Relaxed surfaces of HgTe2 (Pa-3)

Miller indices refer to the conventional cell with roughly a = 7.2 Å. A slab's termination, or an adsorbate's site, needn't be the most stable one. Unless it was free, the lattice is the bulk crystal's, which may come from another functional.

A (100) slab (8 Hg and 16 Te atoms), relaxed in r2SCAN+rVV10 with the first 12 atoms held:
24
Lattice="7.2387 0 0 0 7.2387 0 0 0 26.7" pbc="T T F"
Te 2.828 0.791 10.749
Te 0.791 4.41 10.749
Hg 0 0 11.54
Hg 3.619 3.619 11.54
Te 6.448 2.828 12.331
Te 4.41 6.448 12.331
Te 2.828 2.828 14.369
Te 0.791 6.448 14.369
Hg 3.619 0 15.16
Hg 0 3.619 15.16
Te 6.448 0.791 15.951
Te 4.41 4.41 15.951
Te 3.104 2.618 6.996
Te 0.515 6.237 6.996
Hg 0.816 2.707 8.452
Hg 2.804 6.326 8.452
Te 6.285 0.593 8.673
Te 4.573 4.213 8.673
Te 2.665 0.593 18.027
Te 0.954 4.213 18.027
Hg 4.435 2.707 18.248
Hg 6.423 6.326 18.248
Te 6.724 2.618 19.704
Te 4.134 6.237 19.704

A (302) slab (24 Hg and 48 Te atoms), relaxed in r2SCAN+rVV10 with the first 24 atoms held:
72
Lattice="7.2387 0 0 0 26.0995 0 0 0 25.5215" pbc="T T F"
Hg 3.619 4.015 11.145
Hg 0 17.065 11.145
Te 0.791 0.093 11.93
Te 2.828 13.143 11.93
Te 2.828 6.807 12.056
Hg 0 12.046 12.149
Te 0.791 19.857 12.056
Hg 3.619 25.096 12.149
Te 6.448 4.235 12.242
Te 4.41 17.284 12.242
Te 4.41 10.949 12.369
Te 6.448 23.999 12.369
Hg 0 7.027 13.153
Hg 3.619 20.077 13.153
Te 2.828 3.105 13.937
Te 0.791 16.154 13.937
Te 0.791 9.819 14.064
Te 2.828 22.869 14.064
Hg 0 2.008 14.157
Te 4.41 7.246 14.25
Hg 3.619 15.057 14.157
Te 6.448 20.296 14.25
Te 4.41 0.911 14.376
Te 6.448 13.961 14.376
Te 4.253 11.227 7.246
Te 6.605 24.277 7.246
Te 2.682 6.469 7.505
Te 0.937 19.519 7.505
Te 2.876 1.01 8.032
Te 0.743 14.06 8.032
Hg 6.801 11.494 8.201
Hg 4.057 24.544 8.201
Te 4.495 4.667 8.464
Hg 3.801 8.792 8.489
Te 6.363 17.717 8.464
Hg 7.057 21.842 8.489
Hg 0.332 6.03 9.143
Hg 3.287 19.08 9.143
Hg 3.066 12.787 9.192
Hg 0.553 25.837 9.192
Te 0.964 9.865 9.901
Te 2.655 22.914 9.901
Te 0.683 3.442 10.082
Te 2.936 16.491 10.082
Te 4.514 1.089 10.246
Te 6.345 14.139 10.246
Te 6.106 8.085 10.287
Te 4.752 21.135 10.287
Hg 3.756 10.137 15.088
Hg 7.102 23.187 15.088
Te 0.837 6.025 15.976
Te 2.654 12.892 15.97
Te 2.782 19.074 15.976
Te 0.965 25.941 15.97
Te 6.506 10.71 16.21
Te 4.352 23.76 16.21
Te 6.233 4.005 16.269
Te 4.625 17.054 16.269
Hg 6.535 8.033 17.027
Hg 4.323 21.082 17.027
Hg 4.578 1.348 17.614
Hg 3.723 5.006 17.581
Te 2.554 9.179 17.562
Hg 6.28 14.398 17.614
Hg 7.135 18.056 17.581
Te 1.065 22.229 17.562
Te 2.309 2.709 17.885
Te 1.31 15.758 17.885
Te 4.273 12.698 18.147
Te 6.585 25.748 18.147
Te 4.337 7.465 18.704
Te 6.521 20.514 18.704

A (210) slab (16 Hg and 32 Te atoms), relaxed in r2SCAN+rVV10 with the first 16 atoms held:
48
Lattice="7.2387 0 0 0 16.1862 0 0 0 27.0053" pbc="T T F"
Te 2.828 1.972 11.278
Te 0.791 10.065 11.278
Hg 0 1.619 12.34
Hg 3.619 9.712 12.34
Te 4.41 1.265 13.401
Te 6.448 9.358 13.401
Te 4.41 5.413 13.604
Te 6.448 13.506 13.604
Hg 0 6.474 13.958
Hg 3.619 14.568 13.958
Te 2.828 7.536 14.312
Te 0.791 15.629 14.312
Te 0.791 3.591 14.516
Te 2.828 11.684 14.516
Hg 3.619 3.237 15.577
Hg 0 11.33 15.577
Te 4.66 1.451 7.261
Te 2.932 3.613 7.275
Te 6.198 9.545 7.261
Te 0.687 11.706 7.275
Te 3.035 7.7 7.914
Te 0.584 15.793 7.914
Hg 0.694 2.316 8.309
Hg 2.925 10.409 8.309
Hg 0.032 7.933 9.274
Hg 3.588 16.026 9.274
Hg 3.396 4.582 9.915
Hg 0.224 12.675 9.915
Te 6.371 3.602 10.22
Te 4.487 11.695 10.22
Te 4.259 7.268 10.349
Te 6.599 15.361 10.349
Te 0.78 5.715 10.925
Te 2.839 13.808 10.925
Te 6.534 2.754 16.636
Te 6.02 7.443 16.649
Te 4.324 10.847 16.636
Te 4.838 15.536 16.649
Hg 2.498 7.365 17.17
Hg 1.121 15.458 17.17
Te 3.079 1.176 17.727
Te 0.541 9.269 17.727
Hg 6.257 5.081 18.185
Hg 4.601 13.174 18.185
Te 2.503 4.849 18.259
Te 1.116 12.942 18.259
Te 4.411 4.988 20.207
Te 6.447 13.081 20.207

A (201) slab (16 Hg and 32 Te atoms), relaxed in r2SCAN+rVV10 with the first 17 atoms held:
48
Lattice="7.2387 0 0 0 16.1862 0 0 0 27.0053" pbc="T T F"
Te 2.828 14.214 11.278
Te 6.448 11.684 11.782
Te 0.791 7.536 11.986
Hg 3.619 6.474 12.34
Hg 0 14.568 12.34
Te 6.448 5.413 12.693
Te 0.791 1.265 12.897
Te 4.41 14.921 13.401
Te 2.828 10.773 13.604
Hg 3.619 1.619 13.958
Hg 0 9.712 13.958
Te 4.41 8.651 14.312
Te 2.828 4.502 14.516
Te 6.448 1.972 15.019
Te 0.791 14.01 15.223
Hg 0 4.856 15.577
Hg 3.619 12.949 15.577
Te 2.856 14.37 6.974
Te 4.589 12.308 7.446
Te 6.674 5.135 7.877
Te 2.958 8.207 7.981
Hg 0.656 13.388 8.424
Hg 4.115 5.718 8.536
Te 0.522 1.332 8.641
Hg 3.038 0.064 9.186
Hg 0.594 7.237 9.197
Te 6.301 15.385 9.551
Te 0.791 10.924 9.658
Hg 3.923 11.697 10.112
Te 4.437 8.739 10.247
Hg 6.734 3.575 10.327
Te 2.662 4.267 10.397
Te 4.288 2.11 10.873
Te 6.377 11.932 15.77
Te 0.921 7.743 16.1
Te 4.371 5.374 16.607
Te 2.566 0.838 16.854
Hg 4.29 8.777 17.121
Hg 4.218 2.801 17.763
Te 2.7 10.834 18.047
Te 3.806 14.76 18.208
Te 0.986 4.394 18.368
Te 6.7 8.098 18.397
Hg 6.669 10.97 18.437
Hg 0.376 0.406 18.906
Te 1.367 14.101 19.341
Te 6.414 2.745 19.565
Te 4.45 12.005 19.837

A (511) slab (32 Hg and 64 Te atoms), relaxed in r2SCAN+rVV10 with the first 46 atoms held:
96
Lattice="10.2371 0 0 5.1185 26.5967 0 0 0 27.2314" pbc="T T F"
Te 10.237 8.742 11.309
Te 2.559 0.799 11.438
Te 4 7.665 11.614
Te 8.796 20.964 11.614
Hg 2.559 10.343 11.678
Hg 7.678 10.343 11.678
Te 11.356 13.021 11.743
Hg 5.119 23.641 11.678
Hg 10.237 23.641 11.678
Te 11.678 26.319 11.743
Te 12.796 19.887 11.918
Te 5.119 11.945 12.047
Te 5.119 3.816 12.702
Te 12.796 22.471 12.832
Te 9.118 2.74 13.007
Te 3.678 16.038 13.007
Hg 2.559 5.418 13.071
Hg 7.678 5.418 13.071
Te 6.237 8.096 13.136
Hg 5.119 18.716 13.071
Hg 10.237 18.716 13.071
Te 6.559 21.394 13.136
Te 7.678 14.962 13.311
Te 10.237 7.019 13.44
Te 5.119 25.488 14.095
Te 7.678 17.545 14.225
Te 8.796 11.113 14.4
Te 9.118 24.411 14.4
Hg 2.559 0.493 14.464
Hg 7.678 0.493 14.464
Te 1.119 3.17 14.529
Hg 5.119 13.791 14.464
Hg 10.237 13.791 14.464
Te 11.678 16.469 14.529
Te 2.559 10.037 14.704
Te 5.119 2.094 14.834
Te 10.237 20.562 15.489
Te 2.559 12.62 15.618
Te 3.678 6.188 15.793
Te 4 19.486 15.793
Hg 5.119 8.866 15.858
Hg 10.237 8.866 15.858
Te 6.559 11.543 15.922
Hg 7.678 22.164 15.858
Hg 12.796 22.164 15.858
Te 11.356 24.842 15.922
Te 4.58 0.062 7.246
Te 8.883 21.998 7.266
Te 5.091 24.241 7.49
Hg 7.84 24.701 7.787
Te 9.82 18.194 8.262
Hg 11.631 25.11 8.279
Te 3.986 17.674 8.519
Te 11.215 22.329 8.688
Te 8.108 2.704 8.92
Te 4.282 4.165 8.978
Hg 12.067 19.545 9.144
Hg 7.275 20.592 9.116
Te 4.779 22.079 9.147
Te 7.461 5.28 9.706
Hg 5.191 1.549 9.785
Hg 10.027 6.213 9.91
Te 5.029 13.725 9.931
Te 13.819 25.748 9.856
Te 9.307 12.263 10.069
Te 6.185 18.104 10.118
Te 1.912 4.39 10.336
Hg 10.342 1.903 10.435
Hg 7.632 14.613 10.403
Hg 12.765 16.182 10.438
Te 9.946 16.587 10.48
Te 7.699 24.737 10.76
Te 5.102 23.713 16.16
Te 7.643 5.235 16.315
Hg 10.296 4.615 16.856
Hg 3.277 16.91 16.878
Hg 3.961 3.462 17.009
Hg 8.084 16.794 17.041
Te 7.664 7.869 17.115
Te 5.63 15.364 17.08
Te 6.423 19.785 17.227
Te 8.218 1.56 17.263
Te 9.695 14.456 17.385
Te 1.617 6.965 17.452
Te 1.878 0.337 17.682
Te 9.761 19.06 17.741
Hg 14.716 25.737 18.318
Hg 10.04 25.72 18.479
Te 1.72 2.936 18.607
Te 11.969 15.295 18.577
Te 5.91 1.699 18.746
Te 8.957 23.174 18.661
Hg 5.299 21.703 18.932
Te 12.762 21.954 18.892
Te 12.832 24.492 19.91
Te 6.754 23.61 20.212

A (221) slab (20 Hg and 40 Te atoms), relaxed in r2SCAN+rVV10 with the first 24 atoms held:
60
Lattice="10.2371 0 0 5.1185 15.3556 0 0 0 27.5309" pbc="T T F"
Te 8.796 5.226 11.692
Te 10.237 1.333 11.844
Hg 5.119 13.649 11.956
Hg 10.237 13.649 11.956
Te 5.119 10.61 12.068
Te 6.559 6.717 12.219
Te 2.559 4.853 12.747
Te 4 0.96 12.899
Hg 7.678 9.384 13.162
Hg 12.796 9.384 13.162
Te 6.237 2.452 13.426
Te 12.796 13.915 13.578
Te 8.796 12.051 14.105
Te 10.237 8.158 14.257
Hg 5.119 5.119 14.369
Hg 10.237 5.119 14.369
Te 10.237 2.079 14.481
Te 6.559 13.542 14.632
Te 12.796 11.678 15.16
Te 4 7.785 15.311
Hg 2.559 0.853 15.575
Hg 7.678 0.853 15.575
Te 6.237 9.277 15.839
Te 7.678 5.384 15.991
Te 8.957 3.093 8.003
Te 11.3 4.507 8.26
Hg 10.217 0.726 8.552
Te 2.758 0.543 8.654
Te 5.193 4.095 8.942
Te 13.898 13.828 9.303
Te 4.945 9.63 9.427
Hg 7.392 11.036 9.423
Hg 5.179 6.731 9.672
Te 11.599 15.267 9.703
Hg 10.411 6.65 9.807
Te 7.742 13.672 10.29
Hg 2.906 3.107 10.396
Te 9.402 9.308 10.437
Hg 7.21 2.635 10.591
Te 11.502 11.025 10.869
Te 2.647 7.156 11.278
Te 3.605 3.374 16.432
Te 10.411 15.19 16.698
Hg 10.503 12.212 16.833
Te 10.953 8.725 16.898
Te 11.623 4.781 17.204
Te 14.766 14.125 17.397
Te 8.081 3.171 17.567
Hg 3.265 6.733 17.905
Hg 5.309 11.262 17.879
Hg 7.061 7.282 18.051
Te 7.961 12.163 18.514
Te 6.92 14.951 18.523
Hg 5.501 3.529 18.653
Te 8.949 9.192 18.765
Hg 12.656 14.271 19.149
Te 3.367 9.888 19.306
Te 5.233 0.607 19.355
Te 11.575 11.708 19.636
Te 5.201 6.108 19.764
